Relaxed surfaces of Ca2RuO4 (Pbca)

Miller indices refer to the conventional cell with roughly a = 5.4 Å, b = 5.6 Å, c = 11.8 Å. A slab's termination, or an adsorbate's site, needn't be the most stable one. Unless it was free, the lattice is the bulk crystal's, which may come from another functional.

A (001) slab with H added as an adsorbate (8 Ca, 1 H, 16 O and 4 Ru atoms, net moment 1 μB), relaxed in r2SCAN with the first 18 atoms held:
29
Lattice="5.3546 0 0 0 5.7296 0 0 0 24.6568" pbc="T T F"
O 0.414 0.167 6.277
O 2.263 3.032 6.277
Ca 0.059 2.445 6.516
Ca 2.618 5.31 6.517
O 3.677 1.109 7.797
O 4.355 3.974 7.797
Ru 2.683 2.861 8.153
Ru 5.349 5.726 8.153
O 1 1.753 8.509
O 1.677 4.618 8.509
Ca 2.675 0.402 9.891
Ca 0.002 3.267 9.89
O 3.09 2.722 10.077
O 4.942 5.586 10.077
O 0.413 2.722 12.08
O 2.265 5.586 12.08
Ca 5.352 0.402 12.266
Ca 2.68 3.267 12.266
O 3.689 1.72 13.596
O 4.35 4.588 13.669
Ru 5.342 2.824 14.01
Ru 2.666 5.67 13.989
O 1.009 1.071 14.393
O 1.645 3.957 14.501
Ca 2.706 2.317 15.554
Ca 5.322 5.237 15.591
O 4.856 2.983 15.893
O 3.091 0.092 16.149
H 2.747 5.04 16.594

A (001) slab with H added as an adsorbate (8 Ca, 1 H, 16 O and 4 Ru atoms, net moment 1 μB), relaxed in r2SCAN with the first 18 atoms held:
29
Lattice="5.3546 0 0 0 5.7296 0 0 0 24.6568" pbc="T T F"
O 0.414 0.167 6.277
O 2.263 3.032 6.277
Ca 0.059 2.445 6.516
Ca 2.618 5.31 6.517
O 3.677 1.109 7.797
O 4.355 3.974 7.797
Ru 2.683 2.861 8.153
Ru 5.349 5.726 8.153
O 1 1.753 8.509
O 1.677 4.618 8.509
Ca 2.675 0.402 9.891
Ca 0.002 3.267 9.89
O 3.09 2.722 10.077
O 4.942 5.586 10.077
O 0.413 2.722 12.08
O 2.265 5.586 12.08
Ca 5.352 0.402 12.266
Ca 2.68 3.267 12.266
O 3.65 1.753 13.629
O 4.358 4.578 13.693
Ru 2.683 5.685 13.993
Ru 5.304 2.775 14.051
O 0.955 1.018 14.407
O 1.697 3.954 14.657
H 2.087 4.436 15.522
Ca 2.689 2.114 15.719
Ca 5.129 5.235 15.714
O 4.855 2.886 15.917
O 2.892 5.596 16.063

A (001) slab (8 Ca, 16 O and 4 Ru atoms), relaxed in HSE06+D4 with the first 18 atoms held:
28
Lattice="5.3546 0 0 0 5.7296 0 0 0 24.6568" pbc="T T F"
O 0.414 0.167 6.277
O 2.263 3.032 6.277
Ca 0.059 2.445 6.516
Ca 2.618 5.31 6.517
O 3.677 1.109 7.797
O 4.355 3.974 7.797
Ru 2.683 2.861 8.153
Ru 5.349 5.726 8.153
O 1 1.753 8.509
O 1.677 4.618 8.509
Ca 2.675 0.402 9.891
Ca 0.002 3.267 9.89
O 3.09 2.722 10.077
O 4.942 5.586 10.077
O 0.413 2.722 12.08
O 2.265 5.586 12.08
Ca 5.352 0.402 12.266
Ca 2.68 3.267 12.266
O 3.694 1.754 13.622
O 4.338 4.619 13.622
Ru 2.673 0.012 13.977
Ru 0.005 2.876 13.977
O 1.016 1.139 14.333
O 1.661 4.004 14.333
Ca 2.743 2.471 15.592
Ca 5.289 5.336 15.592
O 3.095 0.198 15.829
O 4.937 3.063 15.829

A (001) slab with H added as an adsorbate (8 Ca, 1 H, 16 O and 4 Ru atoms, net moment 1 μB), relaxed in HSE06+D4 with the first 18 atoms held:
29
Lattice="5.3546 0 0 0 5.7296 0 0 0 24.6568" pbc="T T F"
O 0.414 0.167 6.277
O 2.263 3.032 6.277
Ca 0.059 2.445 6.516
Ca 2.618 5.31 6.517
O 3.677 1.109 7.797
O 4.355 3.974 7.797
Ru 2.683 2.861 8.153
Ru 5.349 5.726 8.153
O 1 1.753 8.509
O 1.677 4.618 8.509
Ca 2.675 0.402 9.891
Ca 0.002 3.267 9.89
O 3.09 2.722 10.077
O 4.942 5.586 10.077
O 0.413 2.722 12.08
O 2.265 5.586 12.08
Ca 5.352 0.402 12.266
Ca 2.68 3.267 12.266
O 3.707 1.727 13.579
O 4.347 4.582 13.637
Ru 5.347 2.834 13.982
Ru 2.671 5.681 13.967
O 1.021 1.097 14.377
O 1.636 3.964 14.465
Ca 2.713 2.336 15.511
Ca 5.329 5.25 15.541
O 4.857 3.005 15.839
O 3.112 0.114 16.102
H 2.769 5.07 16.55

A (001) slab (8 Ca, 16 O and 4 Ru atoms), relaxed in RPBE:
28
Lattice="5.502 0 0 0 5.8085 0 0 0 24.7801" pbc="T T F"
O 0.439 0.187 7.534
O 2.313 3.091 7.534
Ca 0.097 2.483 7.79
Ca 2.655 5.387 7.791
O 3.784 1.12 9.055
O 4.47 4.024 9.056
Ru 2.76 2.901 9.429
Ru 5.494 5.805 9.428
O 1.034 1.783 9.804
O 1.717 4.687 9.804
Ca 2.783 0.399 11.182
Ca 5.47 3.304 11.182
O 3.19 2.744 11.376
O 5.063 5.649 11.376
O 0.439 2.744 13.404
O 2.312 5.649 13.404
Ca 0.031 0.399 13.598
Ca 2.719 3.304 13.598
O 3.785 1.783 14.976
O 4.468 4.688 14.976
Ru 0.008 2.901 15.352
Ru 2.742 5.805 15.352
O 1.032 1.12 15.724
O 1.718 4.024 15.725
Ca 2.846 2.483 16.989
Ca 5.405 5.387 16.99
O 3.189 0.187 17.246
O 5.063 3.091 17.246

A (001) slab with O added as an adsorbate (8 Ca, 17 O and 4 Ru atoms), relaxed in RPBE with the first 18 atoms held:
29
Lattice="5.502 0 0 0 5.8085 0 0 0 24.7801" pbc="T T F"
O 0.439 0.187 6.284
O 2.313 3.091 6.284
Ca 0.097 2.483 6.54
Ca 2.655 5.387 6.541
O 3.784 1.12 7.805
O 4.47 4.024 7.806
Ru 2.76 2.901 8.179
Ru 5.494 5.805 8.178
O 1.034 1.783 8.554
O 1.717 4.687 8.554
Ca 2.783 0.399 9.932
Ca 5.47 3.304 9.932
O 3.19 2.744 10.126
O 5.063 5.649 10.126
O 0.439 2.744 12.154
O 2.312 5.649 12.154
Ca 0.031 0.399 12.348
Ca 2.719 3.304 12.348
O 3.827 1.776 13.718
O 4.463 4.66 13.763
Ru 2.766 0.022 14.127
Ru 5.498 2.91 14.102
O 1.051 1.197 14.534
O 1.665 4.077 14.476
Ca 2.616 2.531 15.925
Ca 5.501 5.368 15.899
O 3.218 0.218 15.985
O 4.999 3.066 16.071
O 0.606 3.328 17.037

A (001) slab with O added as an adsorbate (8 Ca, 17 O and 4 Ru atoms, net moment 1.9 μB), relaxed in RPBE with the first 18 atoms held:
29
Lattice="5.502 0 0 0 5.8085 0 0 0 24.7801" pbc="T T F"
O 0.439 0.187 6.284
O 2.313 3.091 6.284
Ca 0.097 2.483 6.54
Ca 2.655 5.387 6.541
O 3.784 1.12 7.805
O 4.47 4.024 7.806
Ru 2.76 2.901 8.179
Ru 5.494 5.805 8.178
O 1.034 1.783 8.554
O 1.717 4.687 8.554
Ca 2.783 0.399 9.932
Ca 5.47 3.304 9.932
O 3.19 2.744 10.126
O 5.063 5.649 10.126
O 0.439 2.744 12.154
O 2.312 5.649 12.154
Ca 0.031 0.399 12.348
Ca 2.719 3.304 12.348
O 3.872 1.719 13.608
O 4.412 4.6 13.659
Ru 2.76 0.024 14.126
Ru 5.455 2.903 14.104
O 1.637 4.062 14.442
O 1.049 1.189 14.532
O 3.243 0.209 15.9
O 4.921 3.042 15.916
Ca 2.629 2.705 16.118
Ca 0.146 5.288 16.093
O 1.747 4.365 17.367

A (001) slab with CO added as an adsorbate (1 C, 8 Ca, 17 O and 4 Ru atoms), relaxed in RPBE with the first 18 atoms held:
30
Lattice="5.502 0 0 0 5.8085 0 0 0 24.7801" pbc="T T F"
O 0.439 0.187 6.284
O 2.313 3.091 6.284
Ca 0.097 2.483 6.54
Ca 2.655 5.387 6.541
O 3.784 1.12 7.805
O 4.47 4.024 7.806
Ru 2.76 2.901 8.179
Ru 5.494 5.805 8.178
O 1.034 1.783 8.554
O 1.717 4.687 8.554
Ca 2.783 0.399 9.932
Ca 5.47 3.304 9.932
O 3.19 2.744 10.126
O 5.063 5.649 10.126
O 0.439 2.744 12.154
O 2.312 5.649 12.154
Ca 0.031 0.399 12.348
Ca 2.719 3.304 12.348
O 4.462 4.665 13.728
O 3.837 1.799 13.755
Ru 2.752 0.002 14.115
Ru 0.014 2.935 14.083
O 1.05 1.175 14.501
O 1.655 4.031 14.486
Ca 2.761 2.457 15.927
O 3.182 0.141 15.954
Ca 5.463 5.508 15.96
O 4.995 3.174 16.203
C 0.444 2.534 17.038
O 0.031 1.497 17.6

A (001) slab with CO added as an adsorbate (1 C, 8 Ca, 17 O and 4 Ru atoms), relaxed in RPBE with the first 18 atoms held:
30
Lattice="5.502 0 0 0 5.8085 0 0 0 24.7801" pbc="T T F"
O 0.439 0.187 6.284
O 2.313 3.091 6.284
Ca 0.097 2.483 6.54
Ca 2.655 5.387 6.541
O 3.784 1.12 7.805
O 4.47 4.024 7.806
Ru 2.76 2.901 8.179
Ru 5.494 5.805 8.178
O 1.034 1.783 8.554
O 1.717 4.687 8.554
Ca 2.783 0.399 9.932
Ca 5.47 3.304 9.932
O 3.19 2.744 10.126
O 5.063 5.649 10.126
O 0.439 2.744 12.154
O 2.312 5.649 12.154
Ca 0.031 0.399 12.348
Ca 2.719 3.304 12.348
O 3.787 1.776 13.723
O 4.46 4.681 13.724
Ru 0.003 2.902 14.102
Ru 2.743 5.801 14.101
O 1.038 1.122 14.476
O 1.712 4.03 14.476
Ca 2.841 2.482 15.728
Ca 5.421 5.388 15.774
O 3.192 0.183 15.998
O 5.052 3.082 15.987
C 1.448 5.679 18.215
O 2.132 5.767 19.127

A (001) slab with CO added as an adsorbate (1 C, 8 Ca, 17 O and 4 Ru atoms), relaxed in RPBE with the first 18 atoms held:
30
Lattice="5.502 0 0 0 5.8085 0 0 0 24.7801" pbc="T T F"
O 0.439 0.187 6.284
O 2.313 3.091 6.284
Ca 0.097 2.483 6.54
Ca 2.655 5.387 6.541
O 3.784 1.12 7.805
O 4.47 4.024 7.806
Ru 2.76 2.901 8.179
Ru 5.494 5.805 8.178
O 1.034 1.783 8.554
O 1.717 4.687 8.554
Ca 2.783 0.399 9.932
Ca 5.47 3.304 9.932
O 3.19 2.744 10.126
O 5.063 5.649 10.126
O 0.439 2.744 12.154
O 2.312 5.649 12.154
Ca 0.031 0.399 12.348
Ca 2.719 3.304 12.348
O 3.797 1.759 13.72
O 4.424 4.701 13.749
Ru 2.748 0.019 14.074
Ru 5.5 2.902 14.116
O 1.098 1.12 14.492
O 1.701 4.074 14.482
Ca 5.487 5.363 15.905
Ca 2.775 2.646 15.982
O 5.066 3.056 15.959
O 3.287 0.255 16.175
C 2.573 5.163 17.023
O 1.625 5.717 17.624

A (001) slab with CO added as an adsorbate (1 C, 8 Ca, 17 O and 4 Ru atoms), relaxed in RPBE with the first 18 atoms held:
30
Lattice="5.502 0 0 0 5.8085 0 0 0 24.7801" pbc="T T F"
O 0.439 0.187 6.284
O 2.313 3.091 6.284
Ca 0.097 2.483 6.54
Ca 2.655 5.387 6.541
O 3.784 1.12 7.805
O 4.47 4.024 7.806
Ru 2.76 2.901 8.179
Ru 5.494 5.805 8.178
O 1.034 1.783 8.554
O 1.717 4.687 8.554
Ca 2.783 0.399 9.932
Ca 5.47 3.304 9.932
O 3.19 2.744 10.126
O 5.063 5.649 10.126
O 0.439 2.744 12.154
O 2.312 5.649 12.154
Ca 0.031 0.399 12.348
Ca 2.719 3.304 12.348
O 4.444 4.667 13.719
O 3.821 1.796 13.798
Ru 2.742 0.011 14.114
Ru 5.482 2.921 14.092
O 1.036 1.173 14.481
O 1.624 4.026 14.528
Ca 5.419 5.521 15.88
O 3.15 0.123 15.964
Ca 2.574 2.381 16.063
O 4.893 3.229 16.189
C 4.96 2.307 17.208
O 0.575 1.732 17.378

A (110) slab (24 Ca, 48 O and 12 Ru atoms), relaxed in r2SCAN:
84
Lattice="7.8422 0 0 0 11.631 0 0 0 25.6908" pbc="T T F"
O 4.48 1.914 7.742
O 6.33 11.445 7.688
O 2.054 6.079 7.822
O 0.639 9.687 7.844
Ru 4.401 0.07 7.906
O 6.655 5.546 7.861
Ru 0.414 11.62 7.927
Ca 0.241 7.459 7.961
Ca 3.746 7.625 7.983
O 2.407 0.162 8.125
Ca 0.612 4.118 8.236
Ca 4.68 4.07 8.182
O 0.316 1.886 8.326
O 4.224 9.73 8.324
O 2.678 3.895 9.436
O 4.434 6.098 9.385
Ca 2.228 9.984 9.632
O 6.722 7.737 9.734
Ca 6.111 9.936 9.698
Ru 2.472 5.771 9.818
Ru 6.387 5.81 9.854
O 4.769 0.397 9.998
Ca 2.619 1.674 9.993
O 6.056 3.88 10.018
O 0.131 11.207 10.04
Ca 6.663 1.661 10.095
O 2.298 7.746 10.057
O 0.515 5.482 10.267
O 2.523 11.337 11.432
O 0.77 1.918 11.502
Ca 0.379 7.543 11.599
Ca 4.226 7.534 11.675
O 4.848 9.734 11.702
O 2.948 5.532 11.781
O 6.01 6.139 11.831
Ru 0.574 0.024 11.914
Ru 4.473 0.021 11.908
Ca 4.755 4.118 12.031
O 4.101 1.938 12.103
Ca 0.776 4.114 12.126
O 6.45 0.337 12.346
O 0.405 9.705 12.326
O 6.67 3.889 13.374
O 0.625 6.152 13.354
O 2.974 7.753 13.596
Ca 6.299 9.93 13.574
Ca 2.32 9.933 13.669
Ru 2.602 5.835 13.792
Ru 6.5 5.839 13.787
O 1.065 0.324 13.869
O 4.128 11.348 13.918
Ca 2.851 1.718 14.027
O 2.226 3.918 13.998
Ca 6.696 1.728 14.103
O 6.304 7.733 14.197
O 4.552 5.521 14.269
O 6.56 11.296 15.433
O 4.777 1.931 15.641
Ca 0.413 7.477 15.605
O 6.945 5.391 15.66
O 2.305 6.212 15.701
Ca 4.454 7.49 15.707
O 1.02 9.696 15.68
Ru 0.688 11.626 15.845
Ru 4.604 11.586 15.881
O 0.352 1.921 15.967
Ca 0.964 4.12 16.004
Ca 4.847 4.168 16.07
O 2.641 0.284 16.314
O 4.397 9.711 16.264
O 2.852 3.914 17.376
O 6.76 7.702 17.375
Ca 2.395 9.886 17.518
Ca 6.463 9.934 17.464
O 4.668 5.979 17.574
Ca 6.835 1.644 17.742
Ca 3.331 1.81 17.718
Ru 6.661 5.805 17.773
Ru 2.675 5.885 17.794
O 0.421 11.361 17.839
O 5.022 0.264 17.877
O 6.435 3.871 17.857
O 0.746 5.629 18.011
O 2.596 7.73 17.955

A (100) slab (16 Ca, 32 O and 8 Ru atoms, net moment 4 μB), relaxed in r2SCAN:
56
Lattice="5.7296 0 0 0 11.631 0 0 0 25.0831" pbc="T T F"
O 4.675 5.6 7.555
O 3.92 11.416 7.555
O 5.509 1.927 8.307
O 3.085 7.742 8.307
Ca 3.148 1.742 8.402
Ca 5.447 7.558 8.402
Ru 5.518 0.042 8.583
Ca 0.313 4.131 8.563
Ru 3.077 5.858 8.583
Ca 2.552 9.947 8.563
O 2.685 3.929 8.816
O 0.18 9.745 8.816
O 1.739 0.361 9.558
O 1.125 6.177 9.558
O 4.634 0.276 10.319
O 3.96 6.091 10.319
O 5.575 3.901 10.808
O 3.02 9.716 10.808
Ca 0.405 1.728 11.202
Ca 3.22 4.064 11.185
Ru 0.004 5.812 11.194
Ca 2.459 7.543 11.202
Ca 5.374 9.88 11.185
Ru 2.861 11.628 11.194
O 2.715 1.909 11.613
O 0.15 7.725 11.613
O 1.744 5.463 12.206
O 1.121 11.278 12.206
O 4.621 5.455 12.865
O 3.973 11.271 12.865
O 5.569 1.908 13.492
O 3.026 7.723 13.492
Ca 3.268 1.697 13.891
Ca 0.356 4.099 13.908
Ru 2.862 5.782 13.867
Ca 5.326 7.512 13.891
Ca 2.509 9.914 13.908
Ru 0.003 11.598 13.867
O 2.696 3.883 14.284
O 0.169 9.698 14.284
O 1.669 0.393 14.817
O 1.195 6.209 14.817
O 4.572 0.27 15.565
O 4.022 6.086 15.565
O 5.516 3.871 16.237
O 3.079 9.686 16.237
Ca 0.402 1.692 16.478
Ca 3.154 4.06 16.537
Ca 2.463 7.507 16.478
Ca 5.441 9.875 16.537
Ru 0.063 5.796 16.603
Ru 2.802 11.611 16.603
O 2.738 1.887 16.819
O 0.127 7.703 16.819
O 1.68 5.549 17.494
O 1.184 11.365 17.494

A (120) slab (40 Ca, 80 O and 20 Ru atoms), relaxed in r2SCAN with the first 56 atoms held:
140
Lattice="11.631 0 0 0 12.1456 0 0 0 28.2312" pbc="T T F"
O 0.344 4.797 11.707
Ca 9.923 3.551 11.878
O 1.911 9.153 11.906
Ca 7.523 9.628 11.88
O 0.344 11.439 12.012
O 7.726 2.947 12.156
Ru 5.815 3.37 12.221
Ru 0 9.443 12.221
O 3.905 3.793 12.287
O 11.287 7.446 12.43
O 9.72 9.732 12.537
Ca 1.708 3.189 12.564
Ca 4.108 9.258 12.562
O 11.287 1.943 12.735
O 5.472 7.157 12.97
Ca 7.523 5.912 13.141
Ca 9.923 11.988 13.143
O 3.905 11.514 13.169
O 5.472 1.654 13.275
O 9.72 5.308 13.419
Ru 0 5.731 13.484
O 1.911 6.153 13.55
Ru 5.815 11.803 13.484
O 6.159 9.807 13.693
Ca 4.108 5.55 13.827
Ca 1.708 11.618 13.825
O 7.726 12.093 13.8
O 6.159 4.304 13.998
O 0.344 9.518 14.233
O 1.911 1.729 14.432
Ca 7.523 2.203 14.406
Ca 9.923 8.272 14.404
O 0.344 4.015 14.538
Ru 0 2.018 14.747
O 7.726 7.668 14.682
Ru 5.815 8.091 14.747
O 3.905 8.514 14.813
O 11.287 0.022 14.956
Ca 4.108 1.834 15.088
O 9.72 2.308 15.063
Ca 1.708 7.91 15.09
O 11.287 6.665 15.261
O 5.472 11.879 15.496
O 3.905 4.09 15.695
Ca 9.923 4.564 15.669
Ca 7.523 10.633 15.667
O 5.472 6.375 15.801
O 9.72 10.029 15.945
Ru 5.815 4.379 16.01
Ru 0 10.452 16.01
O 1.911 10.875 16.076
O 6.159 2.383 16.219
O 7.726 4.668 16.326
Ca 1.708 4.194 16.351
Ca 4.108 10.271 16.353
O 6.159 9.025 16.524
Ca 4.383 11.66 7.62
O 5.574 9.714 7.946
O 3.804 1.598 8.079
O 5.364 4.019 8.169
Ru 5.687 2.225 8.421
Ca 7.526 8.506 8.435
O 9.74 8.135 8.62
O 7.519 2.549 8.729
O 0.186 6.182 8.673
O 6.132 0.244 8.791
Ca 1.721 1.982 8.833
Ru 0.017 8.047 8.841
Ca 4.157 8.155 8.885
O 6.209 6.81 9.003
O 1.907 8.408 9.003
O 0.333 0.054 9.215
Ca 7.422 4.751 9.161
O 1.847 4.156 9.422
Ca 9.952 10.955 9.445
Ru 11.59 4.53 9.544
O 7.82 10.346 9.682
Ru 5.86 10.683 9.693
O 3.863 11 9.713
O 11.283 2.621 9.983
Ca 4.039 4.456 9.978
O 9.67 4.896 9.961
Ca 1.725 10.534 10.055
O 11.348 9.419 10.225
Ca 7.546 1.182 10.576
O 5.357 2.428 10.554
O 3.915 6.677 10.671
Ca 9.812 7.008 10.737
O 5.487 8.989 10.705
O 9.707 0.501 10.919
Ru 11.624 0.958 10.936
Ru 5.837 6.986 10.948
O 1.925 1.344 11.05
O 6.195 5.02 11.115
Ca 4.103 0.692 11.218
Ca 1.713 6.878 11.209
O 7.725 7.383 11.3
O 6.155 11.68 11.483
O 0.339 2.142 16.748
O 1.909 6.438 16.931
Ca 9.919 0.984 17.013
Ca 7.529 6.944 17.023
O 0.38 8.802 17.116
O 7.74 0.332 17.181
Ru 5.808 0.718 17.295
O 3.891 1.175 17.312
Ru 0.021 6.835 17.283
O 11.303 4.833 17.526
Ca 3.997 6.813 17.494
O 9.731 7.145 17.561
Ca 1.73 0.494 17.655
O 11.173 11.394 17.677
O 5.533 4.403 18.006
Ca 7.54 3.287 18.176
O 5.467 11.2 18.248
O 3.855 8.925 18.27
Ca 9.855 9.366 18.253
O 9.679 2.821 18.518
Ru 0.045 3.138 18.538
O 2.005 3.476 18.549
Ru 5.775 9.292 18.687
Ca 4.136 2.867 18.786
O 7.663 9.666 18.809
O 6.149 1.622 19.017
Ca 1.606 9.071 19.07
O 7.722 5.413 19.229
O 0.394 7.011 19.229
Ca 9.973 5.666 19.346
O 0.317 1.431 19.44
Ru 5.833 5.775 19.39
Ca 7.536 11.839 19.398
O 1.704 11.273 19.502
O 3.925 5.686 19.612
O 6.001 7.639 19.558
Ca 1.71 5.316 19.797
Ru 11.502 11.596 19.811
O 11.179 9.802 20.062
O 9.62 0.078 20.152
O 11.39 4.108 20.286
Ca 10.199 2.162 20.611

A (121) slab (40 Ca, 80 O and 20 Ru atoms, net moment 1.5 μB), relaxed in r2SCAN with the first 52 atoms held:
140
Lattice="12.1456 0 0 4.7213 11.9021 0 0 0 27.8611" pbc="T T F"
Ru 7.766 3.807 11.682
Ca 13.658 5.548 11.709
Ru 10.127 9.758 11.682
O 12.124 9.378 11.814
O 10.416 11.692 11.78
O 9.763 4.098 11.959
O 5.481 9.313 12.111
Ca 7.582 7.893 12.221
O 3.12 4.033 12.257
O 7.477 5.607 12.396
O 14.262 7.636 12.447
Ca 16.381 11.354 12.38
O 11.056 1.658 12.575
Ca 5.591 1.798 12.887
Ru 11.479 3.539 12.916
Ca 5.221 5.28 12.946
Ru 13.839 9.49 12.916
O 11.901 5.42 13.258
O 3.334 1.47 13.437
O 13.416 11.343 13.386
Ca 11.298 7.626 13.453
O 7.691 3.044 13.576
Ca 7.951 11.086 13.612
O 10.052 9.666 13.722
O 13.194 2.979 13.874
O 15.555 9.602 14.019
Ca 9.299 1.529 14.124
O 5.117 7.288 14.053
Ru 3.045 3.271 14.151
Ca 8.937 5.012 14.178
Ru 5.406 9.222 14.151
O 5.695 11.156 14.248
O 7.402 8.842 14.282
O 5.041 3.562 14.428
O 12.905 8.777 14.58
O 10.545 3.497 14.726
Ca 15.006 7.357 14.689
Ca 11.66 10.817 14.848
O 2.756 5.071 14.864
O 9.541 7.1 14.915
O 6.334 1.121 15.044
Ca 0.869 1.262 15.356
Ru 6.757 3.003 15.385
Ca 12.645 4.743 15.414
Ru 9.118 8.954 15.385
O 7.18 4.884 15.726
O 10.759 0.934 15.905
Ca 6.576 7.09 15.922
O 8.695 10.807 15.855
O 2.97 2.508 16.044
Ca 15.376 10.55 16.08
O 5.331 9.13 16.19
O 10.397 9.849 7.009
O 7.981 3.57 7.189
Ru 9.044 4.739 7.893
Ca 3.066 3.2 8.133
Ru 11.223 10.931 8.078
O 8.801 6.548 8.18
O 13.027 2.639 8.435
Ca 8.577 8.871 8.429
O 5.872 0.707 8.478
O 5.03 4.236 8.686
Ca 0.606 0.315 8.752
O 7.299 10.791 8.785
O 10.546 4.153 8.918
Ca 6.691 2.733 9.069
O 12.803 10.618 9.106
Ru 12.55 4.375 9.167
O 14.525 8.529 9.194
O 10.549 0.357 9.313
Ca 6.317 6.08 9.3
Ru 14.882 10.363 9.317
O 4.726 10.004 9.36
O 2.374 4.727 9.594
O 10.25 9.663 9.697
Ca 12.344 8.374 9.773
O 7.9 4.621 9.861
O 6.873 8.208 9.936
Ca 4.191 0.018 9.977
O 12.125 6.119 9.951
O 3.641 2.217 10.084
Ca 10.346 2.343 10.38
Ru 6.415 10.046 10.41
Ru 4.117 4.142 10.457
Ca 9.897 5.849 10.54
O 4.616 6.014 10.826
O 1.306 0.013 10.934
O 8.086 2.029 10.91
Ca 3.878 8.139 10.907
O 12.366 3.496 11.159
Ca 12.676 11.658 11.157
O 14.771 10.255 11.321
O 5.796 3.494 11.366
O 8.137 10.151 11.524
Ca 1.91 2.087 11.636
O 9.818 7.804 11.66
O 8.452 2.435 16.372
O 12.52 6.774 16.529
Ca 4.591 0.955 16.631
Ru 10.42 2.704 16.609
O 10.811 9.088 16.553
Ca 4.166 4.409 16.67
Ru 12.802 8.751 16.663
O 14.823 8.35 16.826
O 13.139 10.671 16.753
O 12.431 3.006 16.942
O 8.221 8.164 16.958
O 5.858 3.014 17.173
Ca 10.242 6.825 17.171
O 4.662 6.483 17.329
O 1.601 0.522 17.402
O 10.152 4.524 17.38
Ca 6.991 10.265 17.36
Ru 1.982 2.412 17.849
Ca 8.243 0.837 17.909
Ru 4.413 8.397 17.885
Ca 7.879 4.196 17.954
Ca 14.138 6.58 18.15
O 2.258 4.384 18.315
O 16.06 10.376 18.362
O 6.04 0.36 18.472
O 10.283 1.915 18.482
O 3.694 1.9 18.683
O 12.671 8.662 18.666
Ca 10.556 9.878 18.687
Ca 12.021 0.53 18.783
O 6.043 8.451 18.829
Ca 11.559 3.71 18.974
O 7.54 6.145 18.963
Ru 8.04 8.033 19.119
Ru 5.676 2.178 19.167
O 8.351 9.904 19.18
O 9.854 7.68 19.273
O 7.473 2.442 19.449
Ca 5.39 6.163 19.505
O 3.47 7.585 19.545
Ca 14.485 9.429 19.549
O 1.016 2.322 19.675
O 5.102 3.918 19.921
Ca 2.983 3.348 20.201

A (111) slab (24 Ca, 48 O and 12 Ru atoms), relaxed in r2SCAN with the first 32 atoms held:
84
Lattice="7.8422 0 0 3.6561 12.2713 0 0 0 25.9758" pbc="T T F"
O 6.591 3.948 10.999
O 3.609 10.066 11.05
O 8.419 10.735 11.218
O 1.781 4.582 11.269
Ca 3.901 5.967 11.429
Ca 7.825 5.968 11.426
Ca 6.299 11.935 11.928
Ca 10.217 11.934 11.931
O 2.53 1.955 12.007
O 8.486 8.029 12.191
O 6.143 9.593 12.456
O 5.9 1.767 12.567
O 4.315 4.109 12.675
O 4.014 7.841 12.75
Ru 2.358 3.641 12.988
Ru 6.279 3.641 12.988
Ru 4.186 9.777 12.988
Ru 8.107 9.777 12.988
O 4.358 11.713 13.226
O 8.243 3.174 13.3
O 6.658 5.515 13.409
O 10.071 9.961 13.519
O 7.728 11.525 13.785
O 2.186 5.327 13.968
Ca 5.997 7.62 14.045
Ca 9.915 7.619 14.048
Ca 0.815 1.315 14.547
Ca 4.733 1.314 14.55
O 2.935 2.701 14.707
O 7.795 8.819 14.758
O 4.763 9.487 14.926
O 5.967 3.335 14.977
O 5.877 5.747 7.501
O 4.17 11.886 7.584
Ca 7.72 7.004 8.147
Ca 6.411 0.834 8.245
Ca 4.131 6.899 8.253
Ca 2.214 0.796 8.419
O 5.974 2.969 8.576
O 4.215 9.072 8.683
O 9.865 10.813 8.742
O 7.999 4.898 8.827
O 7.716 9.043 8.978
O 2.131 2.859 9.064
Ru 2.09 4.729 9.144
Ru 6.093 4.728 9.101
Ru 3.924 10.908 9.176
Ru 7.904 10.952 9.157
O 4.348 0.62 9.26
O 2.072 6.753 9.315
O 4.137 4.795 9.52
O 5.874 11.159 9.706
O 7.817 0.487 10.03
O 6.034 6.657 9.998
Ca 5.848 8.902 10.348
Ca 9.682 8.869 10.292
Ca 4.383 2.633 10.604
Ca 8.389 2.578 10.843
Ca 4.169 4.705 15.133
Ca 8.175 4.649 15.371
Ca 10.366 10.651 15.628
Ca 6.532 10.685 15.684
O 4.742 6.795 15.946
O 6.525 0.625 15.978
O 10.34 8.394 16.27
O 8.421 2.488 16.456
O 2.644 0.53 16.661
O 8.21 6.662 16.716
Ru 2.626 2.553 16.832
Ru 4.448 8.645 16.8
Ru 8.31 8.602 16.818
Ru 6.466 2.554 16.875
O 2.586 4.423 16.912
O 8.498 10.511 16.998
O 4.56 2.385 17.148
O 6.349 8.74 17.233
O 4.158 10.482 17.293
O 6.585 4.314 17.4
Ca 2.503 6.486 17.557
Ca 0.585 0.384 17.723
Ca 6.147 6.449 17.73
Ca 4.838 0.278 17.829
O 4.203 7.668 18.392
O 6.682 1.536 18.474
